Relaxed structures from a DFT study of interstitial N at the 30° Shockley partial in Ge (Fd-3m)

They can include metastable forms and reference structures, such as a clean host or a free molecule. Learned potentials proposed many of the starting structures, and made any amorphous part.

The defect in the dipole's cell (Ge576N, charge +3), relaxed in r2SCAN:
577
Lattice="21.4749 -19.7064 0.976 20.3655 19.7064 -0.8394 0 0 16.0607" pbc="T T T"
Ge 12.514 9.415 -0.332
Ge 28.769 10.257 -0.275
Ge 17.223 6.139 -0.159
Ge 26.49 6.967 -0.171
Ge 19.523 9.413 -0.151
Ge 26.468 9.419 -0.192
Ge 14.851 10.228 -0.22
Ge 14.875 12.699 -0.205
Ge 24.165 13.511 -0.15
Ge 17.28 3.68 -0.085
Ge 24.241 3.684 -0.055
Ge 24.185 6.141 -0.124
Ge 19.544 6.952 -0.128
Ge 21.842 10.229 -0.146
Ge 21.851 12.69 -0.123
Ge 17.212 13.516 -0.142
Ge 17.272 15.982 -0.07
Ge 24.206 15.97 -0.084
Ge 21.939 2.859 -0.037
Ge 19.61 16.806 -0.044
Ge 19.75 -0.417 0.097
Ge 26.671 -0.422 0.112
Ge 15.201 0.404 0.081
Ge 22.052 0.401 0.082
Ge 28.937 0.453 0.089
Ge 17.587 -3.691 0.227
Ge 19.893 -2.874 0.204
Ge 12.935 -0.428 0.157
Ge 12.97 -2.898 0.289
Ge 26.881 -2.877 0.299
Ge 29.326 -6.964 0.443
Ge 10.745 -6.298 0.461
Ge 31.661 -6.117 0.545
Ge 10.739 -3.891 0.458
Ge 31.667 -3.625 0.505
Ge 8.407 -7.017 0.582
Ge 6.14 -2.893 0.694
Ge 34.033 -2.837 0.856
Ge 6.208 -0.408 0.867
Ge 3.95 0.429 0.962
Ge 41.246 -0.423 1.065
Ge 38.939 0.418 1.102
Ge 4.236 2.886 1.201
Ge 34.21 -0.375 1.267
Ge 6.603 3.686 1.28
Ge 6.65 6.153 1.374
Ge 34.554 3.782 1.496
Ge 34.581 6.219 1.546
Ge 8.998 6.934 1.587
Ge 11.348 10.257 1.648
Ge 29.933 7.062 1.729
Ge 29.931 9.49 1.723
Ge 9.601 -0.651 1.788
Ge 11.436 2.81 1.756
Ge 32.251 3.019 1.768
Ge 13.756 3.667 1.838
Ge 13.712 6.132 1.751
Ge 27.655 6.17 1.834
Ge 16.04 6.951 1.83
Ge 16.028 9.415 1.801
Ge 18.355 10.232 1.849
Ge 25.31 10.227 1.824
Ge 25.311 12.68 1.842
Ge 18.458 2.859 1.949
Ge 27.693 3.714 1.909
Ge 20.711 6.135 1.891
Ge 23.024 6.952 1.885
Ge 23 9.409 1.861
Ge 18.372 12.697 1.87
Ge 20.697 13.514 1.888
Ge 23.072 16.805 1.941
Ge 25.403 2.87 1.962
Ge 20.771 3.676 1.96
Ge 20.752 15.976 1.959
Ge 16.29 -0.419 2.142
Ge 23.22 -0.422 2.102
Ge 30.062 -0.402 2.101
Ge 11.749 0.384 2.137
Ge 18.592 0.404 2.105
Ge 25.504 0.411 2.093
Ge 18.754 -16.822 2.181
Ge 21.08 -15.993 2.16
Ge 21.136 -13.531 2.25
Ge 21.066 -3.694 2.224
Ge 16.424 -2.876 2.233
Ge 23.378 -2.879 2.236
Ge 16.526 -12.685 2.307
Ge 23.463 -12.715 2.267
Ge 23.481 -10.251 2.306
Ge 16.526 -10.233 2.337
Ge 18.838 -9.421 2.3
Ge 18.813 -6.964 2.289
Ge 25.797 -6.975 2.338
Ge 21.127 -6.152 2.282
Ge 14.128 -3.706 2.296
Ge 28.079 -3.692 2.346
Ge 25.81 -9.441 2.355
Ge 14.174 -6.16 2.352
Ge 28.126 -6.159 2.421
Ge 9.58 -3.006 2.431
Ge 30.397 -2.834 2.428
Ge 32.216 0.646 2.355
Ge 30.494 -10.287 2.52
Ge 11.894 -9.45 2.464
Ge 11.88 -7.012 2.482
Ge 32.844 -6.966 2.583
Ge 7.252 -6.216 2.609
Ge 7.276 -3.776 2.649
Ge 35.19 -6.174 2.767
Ge 35.238 -3.705 2.844
Ge 7.58 0.378 2.793
Ge 37.603 -2.901 2.923
Ge 2.821 -0.426 2.95
Ge 0.529 0.415 2.996
Ge 37.879 -0.44 3.126
Ge 35.624 0.409 3.181
Ge 7.803 2.824 3.271
Ge 35.699 2.888 3.435
Ge 10.177 6.077 3.629
Ge 33.428 7.021 3.575
Ge 10.174 3.582 3.689
Ge 31.097 3.894 3.742
Ge 31.091 6.303 3.72
Ge 12.511 6.931 3.732
Ge 12.516 9.414 3.684
Ge 26.497 6.973 3.849
Ge 26.473 9.427 3.828
Ge 14.853 10.228 3.795
Ge 28.778 10.258 3.758
Ge 14.877 12.698 3.81
Ge 14.949 2.852 3.891
Ge 28.869 2.895 3.903
Ge 17.273 3.674 3.934
Ge 17.217 6.135 3.857
Ge 24.193 6.143 3.896
Ge 19.539 6.951 3.888
Ge 19.522 9.413 3.861
Ge 21.841 10.231 3.868
Ge 21.857 12.693 3.888
Ge 17.213 13.509 3.88
Ge 24.174 13.514 3.862
Ge 24.226 15.975 3.924
Ge 21.946 2.861 3.983
Ge 24.249 3.685 3.966
Ge 17.274 15.971 3.955
Ge 19.608 16.802 3.979
Ge 19.786 -0.416 4.113
Ge 26.637 -0.418 4.127
Ge 15.078 0.4 4.131
Ge 22.081 0.404 4.106
Ge 28.9 0.424 4.076
Ge 22.218 -16.821 4.162
Ge 17.634 -15.978 4.214
Ge 24.558 -15.992 4.188
Ge 17.594 -3.695 4.242
Ge 19.898 -2.874 4.221
Ge 12.768 -0.453 4.235
Ge 17.673 -13.52 4.294
Ge 24.622 -13.528 4.279
Ge 19.989 -12.704 4.267
Ge 26.961 -12.72 4.346
Ge 19.996 -10.243 4.304
Ge 22.317 -9.431 4.31
Ge 15.345 -6.968 4.347
Ge 22.295 -6.969 4.298
Ge 17.652 -6.15 4.297
Ge 24.617 -6.16 4.329
Ge 24.561 -3.699 4.265
Ge 12.971 -2.9 4.312
Ge 26.876 -2.87 4.314
Ge 13.067 -10.254 4.438
Ge 26.988 -10.248 4.376
Ge 15.369 -9.419 4.355
Ge 29.327 -9.44 4.498
Ge 29.336 -6.956 4.452
Ge 10.698 -6.166 4.487
Ge 31.674 -6.105 4.548
Ge 10.681 -3.704 4.49
Ge 31.689 -3.611 4.49
Ge 8.4 -7.004 4.61
Ge 6.184 -2.926 4.699
Ge 6.401 -0.457 4.81
Ge 34.082 -2.868 4.85
Ge 4.097 0.407 4.918
Ge 32.313 0.637 4.933
Ge 41.241 -0.431 5.135
Ge 34.461 -0.429 5.168
Ge 38.962 0.415 5.187
Ge 4.257 2.876 5.202
Ge 6.616 3.677 5.274
Ge 6.659 6.148 5.377
Ge 34.59 3.782 5.468
Ge 34.596 6.219 5.549
Ge 32.301 2.986 5.633
Ge 9.004 6.934 5.595
Ge 11.347 10.262 5.661
Ge 11.403 2.793 5.787
Ge 13.7 6.12 5.772
Ge 16.032 6.942 5.846
Ge 29.955 7.02 5.767
Ge 16.026 9.407 5.814
Ge 29.943 9.46 5.753
Ge 25.306 10.227 5.843
Ge 13.737 3.649 5.859
Ge 27.711 3.706 5.907
Ge 20.711 6.138 5.906
Ge 27.663 6.163 5.852
Ge 23.023 6.954 5.899
Ge 22.996 9.411 5.877
Ge 18.355 10.223 5.864
Ge 18.38 12.686 5.884
Ge 25.303 12.679 5.865
Ge 20.703 13.51 5.902
Ge 23.087 16.806 5.948
Ge 30.284 -0.367 5.98
Ge 18.462 2.862 5.963
Ge 25.419 2.866 5.982
Ge 20.773 3.679 5.975
Ge 20.765 15.971 5.969
Ge 16.323 -0.421 6.113
Ge 23.234 -0.42 6.143
Ge 18.614 0.407 6.097
Ge 25.529 0.408 6.133
Ge 18.761 -16.817 6.202
Ge 21.082 -15.985 6.184
Ge 21.069 -3.691 6.242
Ge 16.427 -2.877 6.241
Ge 21.139 -13.524 6.268
Ge 16.536 -12.68 6.316
Ge 23.465 -12.705 6.286
Ge 23.487 -10.241 6.321
Ge 18.842 -9.419 6.317
Ge 18.814 -6.962 6.308
Ge 21.128 -6.15 6.299
Ge 14.133 -3.711 6.317
Ge 28.11 -3.668 6.35
Ge 23.381 -2.877 6.253
Ge 11.576 0.359 6.259
Ge 16.53 -10.229 6.352
Ge 25.817 -9.43 6.371
Ge 11.884 -7.019 6.446
Ge 25.811 -6.962 6.35
Ge 14.178 -6.165 6.359
Ge 28.144 -6.141 6.429
Ge 30.444 -2.809 6.418
Ge 30.496 -10.287 6.532
Ge 11.896 -9.457 6.451
Ge 32.841 -6.959 6.595
Ge 7.241 -6.216 6.639
Ge 9.547 -2.995 6.58
Ge 7.251 -3.779 6.704
Ge 35.19 -6.183 6.786
Ge 35.244 -3.719 6.863
Ge 37.598 -2.899 6.944
Ge 2.914 -0.426 6.914
Ge 7.388 0.415 6.917
Ge 0.632 0.417 6.972
Ge 37.794 -0.429 7.175
Ge 35.515 0.457 7.223
Ge 9.527 -0.643 7.251
Ge 7.765 2.846 7.304
Ge 35.676 2.921 7.452
Ge 10.166 6.082 7.648
Ge 33.439 7.019 7.582
Ge 10.153 3.589 7.711
Ge 31.178 3.694 7.735
Ge 31.15 6.162 7.722
Ge 12.504 6.933 7.748
Ge 12.513 9.416 7.697
Ge 26.469 9.416 7.841
Ge 14.854 10.22 7.809
Ge 28.771 10.251 7.764
Ge 14.884 12.687 7.821
Ge 14.962 2.852 7.903
Ge 28.888 2.892 7.909
Ge 17.277 3.682 7.947
Ge 17.221 6.141 7.873
Ge 24.189 6.14 7.91
Ge 19.541 6.955 7.904
Ge 26.494 6.963 7.86
Ge 19.521 9.415 7.88
Ge 21.839 10.232 7.886
Ge 21.849 12.693 7.909
Ge 17.22 13.503 7.889
Ge 24.162 13.514 7.883
Ge 24.204 15.973 7.949
Ge 29.116 0.447 8.023
Ge 21.946 2.859 7.998
Ge 24.25 3.682 7.976
Ge 17.289 15.965 7.96
Ge 19.625 16.802 7.988
Ge 19.757 -0.417 8.138
Ge 26.8 -0.414 8.108
Ge 15.195 0.404 8.114
Ge 22.062 0.402 8.127
Ge 22.241 -16.817 8.17
Ge 17.63 -15.979 8.232
Ge 24.576 -15.991 8.193
Ge 19.893 -2.873 8.236
Ge 12.93 -0.429 8.189
Ge 17.672 -13.518 8.31
Ge 24.632 -13.527 8.287
Ge 19.989 -12.702 8.284
Ge 20.001 -10.24 8.319
Ge 22.321 -9.426 8.326
Ge 22.305 -6.964 8.312
Ge 24.629 -6.152 8.342
Ge 17.643 -6.148 8.314
Ge 17.588 -3.691 8.259
Ge 24.577 -3.69 8.276
Ge 12.968 -2.899 8.32
Ge 26.902 -2.87 8.321
Ge 26.97 -12.725 8.355
Ge 26.992 -10.251 8.388
Ge 15.365 -9.424 8.371
Ge 15.335 -6.972 8.365
Ge 13.053 -10.239 8.452
Ge 29.329 -9.439 8.511
Ge 29.336 -6.954 8.466
Ge 10.744 -6.297 8.492
Ge 10.736 -3.89 8.489
Ge 31.684 -3.602 8.502
Ge 8.408 -7.02 8.619
Ge 31.671 -6.099 8.564
Ge 6.137 -2.889 8.727
Ge 34.076 -2.876 8.863
Ge 6.203 -0.405 8.9
Ge 3.943 0.43 8.996
Ge 41.332 -0.432 9.103
Ge 39.06 0.417 9.135
Ge 34.381 -0.429 9.195
Ge 4.235 2.887 9.232
Ge 6.602 3.686 9.31
Ge 6.65 6.154 9.404
Ge 34.589 3.787 9.508
Ge 34.599 6.225 9.567
Ge 8.998 6.936 9.616
Ge 29.966 7.001 9.727
Ge 29.947 9.447 9.742
Ge 11.346 10.262 9.677
Ge 9.596 -0.65 9.82
Ge 11.433 2.81 9.786
Ge 32.315 2.968 9.78
Ge 13.71 6.133 9.782
Ge 16.026 9.417 9.836
Ge 13.753 3.669 9.869
Ge 27.721 3.701 9.917
Ge 20.71 6.136 9.921
Ge 27.67 6.158 9.858
Ge 16.038 6.953 9.863
Ge 23.022 6.953 9.914
Ge 22.998 9.41 9.891
Ge 18.353 10.231 9.883
Ge 25.308 10.228 9.854
Ge 18.371 12.694 9.907
Ge 25.309 12.68 9.873
Ge 20.696 13.514 9.923
Ge 18.457 2.861 9.979
Ge 25.428 2.864 9.986
Ge 20.77 3.677 9.989
Ge 20.753 15.974 9.997
Ge 23.072 16.806 9.977
Ge 23.281 -0.418 10.127
Ge 30.192 -0.403 10.116
Ge 18.587 0.405 10.136
Ge 25.597 0.408 10.098
Ge 18.776 -16.817 10.211
Ge 21.095 -15.987 10.193
Ge 16.286 -0.42 10.172
Ge 11.745 0.384 10.168
Ge 21.146 -13.525 10.281
Ge 16.54 -12.678 10.335
Ge 23.47 -12.71 10.298
Ge 23.487 -10.246 10.336
Ge 18.845 -9.416 10.329
Ge 18.819 -6.96 10.318
Ge 21.134 -6.147 10.31
Ge 14.127 -3.708 10.326
Ge 21.075 -3.688 10.252
Ge 16.422 -2.877 10.264
Ge 23.391 -2.875 10.262
Ge 32.417 0.562 10.269
Ge 16.533 -10.228 10.366
Ge 25.816 -9.437 10.384
Ge 25.806 -6.97 10.366
Ge 14.173 -6.163 10.381
Ge 28.136 -6.156 10.447
Ge 28.099 -3.69 10.367
Ge 30.424 -2.841 10.447
Ge 30.494 -10.285 10.549
Ge 11.896 -9.454 10.489
Ge 11.879 -7.015 10.511
Ge 9.578 -3.005 10.462
Ge 32.842 -6.958 10.609
Ge 7.25 -6.213 10.64
Ge 7.274 -3.774 10.681
Ge 35.198 -6.194 10.794
Ge 7.575 0.379 10.827
Ge 35.248 -3.734 10.867
Ge 37.616 -2.916 10.949
Ge 2.829 -0.426 10.999
Ge 37.987 -0.465 11.132
Ge 0.542 0.414 11.052
Ge 35.774 0.427 11.091
Ge 7.802 2.825 11.303
Ge 35.716 2.893 11.455
Ge 33.435 7.022 11.594
Ge 10.172 3.583 11.72
Ge 31.112 3.841 11.743
Ge 10.175 6.078 11.66
Ge 31.111 6.269 11.746
Ge 12.513 9.417 11.714
Ge 12.509 6.933 11.762
Ge 14.849 10.231 11.831
Ge 28.784 10.244 11.77
Ge 14.948 2.853 11.92
Ge 28.87 2.902 11.942
Ge 17.215 6.136 11.888
Ge 24.197 6.141 11.92
Ge 19.537 6.952 11.918
Ge 26.502 6.968 11.869
Ge 19.521 9.413 11.894
Ge 26.475 9.422 11.852
Ge 21.84 10.231 11.899
Ge 14.87 12.702 11.852
Ge 21.856 12.693 11.921
Ge 17.208 13.51 11.917
Ge 24.173 13.514 11.894
Ge 21.951 2.861 12.006
Ge 17.271 3.675 11.963
Ge 24.254 3.682 11.984
Ge 17.265 15.973 11.995
Ge 24.226 15.975 11.958
Ge 19.601 16.801 12.016
Ge 19.796 -0.416 12.131
N 32.776 0.192 12.094
Ge 22.097 0.404 12.116
Ge 29.009 0.44 12.094
Ge 22.223 -16.82 12.197
Ge 17.649 -15.972 12.247
Ge 24.561 -15.991 12.222
Ge 19.9 -2.873 12.248
Ge 26.711 -0.419 12.164
Ge 15.074 0.4 12.159
Ge 17.68 -13.513 12.325
Ge 24.622 -13.528 12.311
Ge 19.995 -12.7 12.298
Ge 20 -10.238 12.334
Ge 22.321 -9.427 12.339
Ge 22.301 -6.965 12.327
Ge 17.654 -6.15 12.326
Ge 17.595 -3.694 12.271
Ge 24.57 -3.693 12.293
Ge 12.97 -2.901 12.342
Ge 26.895 -2.876 12.339
Ge 12.766 -0.454 12.264
Ge 26.961 -12.721 12.377
Ge 26.987 -10.25 12.406
Ge 15.37 -9.419 12.384
Ge 15.346 -6.968 12.376
Ge 24.624 -6.157 12.358
Ge 13.067 -10.253 12.465
Ge 29.325 -9.444 12.529
Ge 29.331 -6.962 12.483
Ge 10.698 -6.168 12.515
Ge 10.681 -3.706 12.52
Ge 31.674 -3.62 12.512
Ge 8.404 -7.014 12.63
Ge 31.668 -6.112 12.584
Ge 6.183 -2.924 12.731
Ge 6.4 -0.456 12.847
Ge 34.064 -2.917 12.865
Ge 34.394 -0.466 12.872
Ge 4.096 0.407 12.963
Ge 41.221 -0.433 13.187
Ge 38.93 0.413 13.243
Ge 4.257 2.876 13.237
Ge 6.617 3.677 13.307
Ge 6.658 6.147 13.409
Ge 34.613 3.8 13.506
Ge 32.042 0.815 13.64
Ge 34.595 6.238 13.577
Ge 9.003 6.933 13.627
Ge 11.345 10.259 13.694
Ge 11.404 2.793 13.817
Ge 32.27 3.19 13.798
Ge 13.7 6.121 13.801
Ge 29.952 7.021 13.782
Ge 16.025 9.409 13.849
Ge 29.94 9.46 13.77
Ge 13.737 3.65 13.889
Ge 27.697 3.711 13.942
Ge 20.712 6.136 13.932
Ge 27.658 6.167 13.878
Ge 16.032 6.944 13.879
Ge 23.024 6.952 13.924
Ge 22.998 9.409 13.904
Ge 18.354 10.225 13.897
Ge 25.308 10.224 13.868
Ge 18.376 12.688 13.919
Ge 25.305 12.676 13.892
Ge 20.701 13.511 13.934
Ge 18.462 2.861 13.989
Ge 25.408 2.868 14.007
Ge 20.773 3.678 13.999
Ge 20.76 15.972 14.004
Ge 23.083 16.805 13.981
Ge 16.325 -0.421 14.137
Ge 18.617 0.405 14.116
Ge 25.525 0.41 14.143
Ge 18.758 -16.821 14.236
Ge 21.081 -15.988 14.217
Ge 30.079 -0.461 14.218
Ge 23.232 -0.422 14.153
Ge 21.136 -13.527 14.301
Ge 16.539 -12.674 14.347
Ge 23.461 -12.709 14.318
Ge 18.843 -9.417 14.347
Ge 18.814 -6.961 14.338
Ge 21.128 -6.151 14.328
Ge 14.134 -3.711 14.346
Ge 21.068 -3.692 14.269
Ge 16.427 -2.877 14.269
Ge 23.382 -2.878 14.279
Ge 11.578 0.359 14.289
Ge 16.53 -10.224 14.383
Ge 23.482 -10.245 14.352
Ge 25.812 -9.438 14.402
Ge 25.801 -6.972 14.383
Ge 14.179 -6.165 14.389
Ge 28.084 -3.695 14.389
Ge 11.895 -9.457 14.478
Ge 11.884 -7.02 14.474
Ge 28.132 -6.162 14.465
Ge 30.43 -2.889 14.476
Ge 30.493 -10.288 14.564
Ge 32.833 -6.962 14.631
Ge 9.549 -2.996 14.609
Ge 7.243 -6.219 14.66
Ge 7.253 -3.782 14.73
Ge 35.174 -6.167 14.825
Ge 35.217 -3.694 14.913
Ge 7.395 0.415 14.948
Ge 37.567 -2.886 14.975
Ge 2.897 -0.427 14.954
Ge 0.608 0.415 15.02
Ge 37.62 -0.405 15.176
Ge 35.248 0.477 15.213
Ge 9.533 -0.645 15.281
Ge 7.767 2.846 15.336
Ge 35.642 2.912 15.505
Ge 33.429 7.026 15.621
Ge 10.155 3.589 15.742
Ge 10.167 6.082 15.679
Ge 31.099 3.82 15.849
Ge 31.107 6.255 15.791
Ge 12.505 6.932 15.778
Ge 14.964 2.852 15.932
Ge 28.843 2.909 15.957
Ge 22.236 -16.82 16.204
Ge 24.572 -15.993 16.225
Ge 17.61 -15.99 16.261
Ge 17.657 -13.526 16.342
Ge 24.628 -13.53 16.319
Ge 19.978 -12.71 16.315
Ge 22.296 -6.971 16.343
Ge 17.643 -6.148 16.344
Ge 24.56 -3.699 16.309
Ge 26.967 -12.729 16.387
Ge 26.988 -10.256 16.42
Ge 19.993 -10.247 16.351
Ge 15.363 -9.421 16.403
Ge 22.314 -9.433 16.357
Ge 15.335 -6.97 16.395
Ge 24.619 -6.161 16.375
Ge 13.05 -10.233 16.484
Ge 29.325 -9.447 16.544
